Relaxed structures: Fm-3m Au(111) on Fm-3m SrS(100)

12 cells of Au(111) on 5 of SrS(100), with [10-1] along [001]; the film is strained by +3.6% and −0.3% in the plane and −2.2% along its normal. The learned potential PET-MAD placed the film on the substrate, for up to three pairs of terminations. DFT then relaxed up to 6 Å on each side of the interface, with the rest of the substrate held and the rest of the film rigid, and the same atoms of each slab alone.

The interface (Au60S30Sr30), relaxed in r2SCAN+rVV10:
120
Lattice="4.2603 4.2603 0 -12.7808 8.5205 0 0 0 40.32" pbc="T T F"
S 0.004 0.003 6.543
S -4.257 4.264 6.543
S 0.004 4.264 6.543
S -8.517 8.524 6.543
S -4.257 8.524 6.543
Sr -2.126 2.133 6.589
Sr 2.134 2.133 6.589
Sr -6.387 6.393 6.589
Sr -2.126 6.393 6.589
Sr -6.387 10.653 6.589
Sr 0.005 0.004 9.531
S -2.127 2.134 9.547
S 2.133 2.134 9.547
Sr -4.255 4.264 9.531
Sr 0.005 4.264 9.531
S -6.387 6.395 9.547
S -2.127 6.395 9.547
Sr -8.516 8.524 9.531
Sr -4.255 8.524 9.531
S -6.387 10.655 9.547
S 0 0 12.553
Sr -2.13 2.13 12.553
Sr 2.13 2.13 12.553
S -4.26 4.26 12.553
S 0 4.26 12.553
Sr -6.39 6.39 12.553
Sr -2.13 6.39 12.553
S -8.521 8.521 12.553
S -4.26 8.521 12.553
Sr -6.39 10.651 12.553
Sr 0 0 15.566
S -2.13 2.13 15.566
S 2.13 2.13 15.566
Sr -4.26 4.26 15.566
Sr 0 4.26 15.566
S -6.39 6.39 15.566
S -2.13 6.39 15.566
Sr -8.521 8.521 15.566
Sr -4.26 8.521 15.566
S -6.39 10.651 15.566
Sr -2.126 2.132 18.57
Sr 2.119 2.118 18.571
S -4.26 4.253 18.58
S 0.009 4.258 18.582
Sr -6.399 6.382 18.566
Sr -2.133 6.387 18.563
S -8.52 8.528 18.579
S -4.275 8.516 18.576
Sr -6.386 10.654 18.567
S -8.531 12.766 18.579
S -2.135 6.381 21.536
S -2.091 2.125 21.59
Sr -4.269 4.257 21.583
Sr -0.009 4.27 21.58
S -6.437 6.377 21.559
Sr -8.516 8.514 21.572
Sr -4.266 8.496 21.574
S -10.685 10.603 21.595
S -6.379 10.679 21.588
Sr -8.535 12.761 21.569
Au -1.195 2.086 24.242
Au -10.381 7.013 24.204
Au -11.038 9.967 24.209
Au -7.48 6.37 24.3
Au -1.859 4.946 24.409
Au -2.573 7.777 24.425
Au -4.012 2.822 24.508
Au -4.667 5.65 24.502
Au -5.397 8.467 24.54
Au 0.968 4.242 24.56
Au -8.231 9.197 24.572
Au -8.941 12.049 24.561
Au 0.07 0.988 26.692
Au -9.982 8.686 26.687
Au -4.889 10.202 26.716
Au 2.199 2.986 26.808
Au -0.695 3.726 26.756
Au -3.494 4.454 26.8
Au -6.358 5.15 26.773
Au 1.517 5.865 26.806
Au -1.352 6.564 26.806
Au -4.182 7.303 26.814
Au -7.052 7.97 26.813
Au -7.71 10.845 26.81
Au 0.567 2.541 29.085
Au -2.273 3.251 29.085
Au -5.113 3.961 29.085
Au 2.697 4.671 29.085
Au -0.143 5.381 29.085
Au -2.983 6.091 29.085
Au -5.823 6.801 29.085
Au -8.664 7.511 29.085
Au -11.504 8.221 29.085
Au -3.693 8.931 29.085
Au -6.533 9.641 29.085
Au -9.374 10.351 29.085
Au -1.079 2.055 31.397
Au -3.92 2.765 31.397
Au 1.051 4.185 31.397
Au -1.79 4.895 31.397
Au -4.63 5.605 31.397
Au -7.47 6.315 31.397
Au -10.31 7.025 31.397
Au -2.5 7.735 31.397
Au -5.34 8.445 31.397
Au -8.18 9.155 31.397
Au -11.02 9.865 31.397
Au -8.89 11.995 31.397
Au 0.114 0.865 33.761
Au 2.244 2.995 33.761
Au -0.597 3.705 33.761
Au -3.437 4.415 33.761
Au -6.277 5.125 33.761
Au 1.534 5.835 33.761
Au -1.307 6.545 33.761
Au -4.147 7.255 33.761
Au -6.987 7.965 33.761
Au -9.827 8.675 33.761
Au -4.857 10.096 33.761
Au -7.697 10.806 33.761

The strained slab of Fm-3m Au(111) alone (Au60), relaxed in r2SCAN+rVV10:
60
Lattice="4.2603 4.2603 0 -12.7808 8.5205 0 0 0 22.4" pbc="T T F"
Au -1.148 2.092 6.559
Au -3.989 2.802 6.56
Au 0.983 4.223 6.559
Au -1.859 4.932 6.56
Au -4.699 5.642 6.56
Au -7.538 6.353 6.56
Au -10.378 7.063 6.559
Au -2.569 7.772 6.56
Au -5.41 8.482 6.56
Au -8.249 9.193 6.559
Au -11.09 9.903 6.559
Au -8.958 12.033 6.559
Au 0.052 0.888 8.895
Au 2.183 3.017 8.895
Au -0.657 3.728 8.895
Au -3.498 4.438 8.895
Au -6.338 5.148 8.895
Au 1.473 5.857 8.895
Au -1.367 6.567 8.895
Au -4.208 7.279 8.895
Au -7.049 7.988 8.895
Au -9.889 8.698 8.895
Au -4.918 10.118 8.895
Au -7.758 10.829 8.895
Au 0.552 2.523 11.2
Au -2.288 3.233 11.2
Au -5.128 3.944 11.2
Au 2.682 4.654 11.2
Au -0.158 5.364 11.2
Au -2.998 6.074 11.2
Au -5.838 6.784 11.2
Au -8.678 7.494 11.2
Au -11.519 8.204 11.2
Au -3.708 8.914 11.2
Au -6.548 9.624 11.2
Au -9.389 10.334 11.2
Au -1.094 2.037 13.512
Au -3.935 2.747 13.512
Au 1.036 4.167 13.512
Au -1.804 4.877 13.512
Au -4.645 5.588 13.512
Au -7.485 6.298 13.512
Au -10.325 7.008 13.512
Au -2.514 7.718 13.512
Au -5.355 8.428 13.512
Au -8.195 9.138 13.512
Au -11.035 9.848 13.512
Au -8.905 11.978 13.512
Au 0.099 0.848 15.875
Au 2.229 2.978 15.875
Au -0.611 3.688 15.875
Au -3.452 4.398 15.875
Au -6.292 5.108 15.875
Au 1.519 5.818 15.875
Au -1.322 6.528 15.875
Au -4.162 7.238 15.875
Au -7.002 7.948 15.875
Au -9.842 8.658 15.875
Au -4.872 10.078 15.875
Au -7.712 10.788 15.875
